Relaxed structures from a DFT study of gaseous Nb(NH2)4; name: tetraamidoniobium

They can include metastable forms and fragments. An ion may have rearranged or come apart. Learned potentials proposed many of the starting structures.

The neutral form of Nb(NH2)4 (8 H, 4 N and 1 Nb atoms, doublet), relaxed in ωB97X-D3(BJ):
13
pbc="F F F"
Nb 0 0 0
N -1.773 -0.821 0.375
H -2.317 -1.348 -0.298
H -2.149 -0.981 1.301
N 1.523 -1.274 0.121
H 1.97 -1.557 0.985
H 1.805 -1.907 -0.618
N -0.052 0.685 -1.867
H 0.765 0.875 -2.435
H -0.86 1.117 -2.299
N 0.302 1.409 1.372
H 1.207 1.795 1.611
H -0.422 2.006 1.753

The cation of Nb(NH2)4 (8 H, 4 N and 1 Nb atoms, charge +1, singlet), relaxed in ωB97X-D3(BJ):
13
pbc="F F F"
Nb 0.001 0 0
N -1.735 -0.749 0.362
H -1.886 -1.427 1.105
H -2.585 -0.624 -0.176
N 1.34 -1.371 0.186
H 2.223 -1.309 0.682
H 1.19 -2.32 -0.146
N 0.038 0.697 -1.795
H -0.353 1.606 -2.029
H 0.506 0.299 -2.602
N 0.356 1.423 1.247
H -0.151 1.639 2.099
H 1.056 2.137 1.065

The anion of Nb(NH2)4 (8 H, 4 N and 1 Nb atoms, charge -1, triplet), relaxed in ωB97X-D3(BJ):
13
pbc="F F F"
Nb 0 0.002 0.001
N -1.468 -0.961 1.124
H -2.187 -0.475 1.65
H -1.817 -1.891 0.918
N 0.947 -1.761 -0.582
H 0.958 -2.608 -0.025
H 1.751 -1.792 -1.201
N 0.46 1.028 -1.753
H 0.206 1.995 -1.925
H 0.581 0.579 -2.655
N 0.061 1.696 1.213
H 0.651 2.501 1.028
H -0.143 1.689 2.206
